Relaxed crystal structures

CeAgSb2 (P4/nmm), relaxed in PBE:
{"group": "P4/nmm", "origin": 2, "cell": {"a": 4.415, "c": 10.489}, "sites": [["Ce", "2c", 0.25, 0.25, 0.2368], ["Ag", "2b", 0.75, 0.25, 0.5], ["Sb", "2a", 0.75, 0.25, 0], ["Sb", "2c", 0.25, 0.25, 0.681]]}
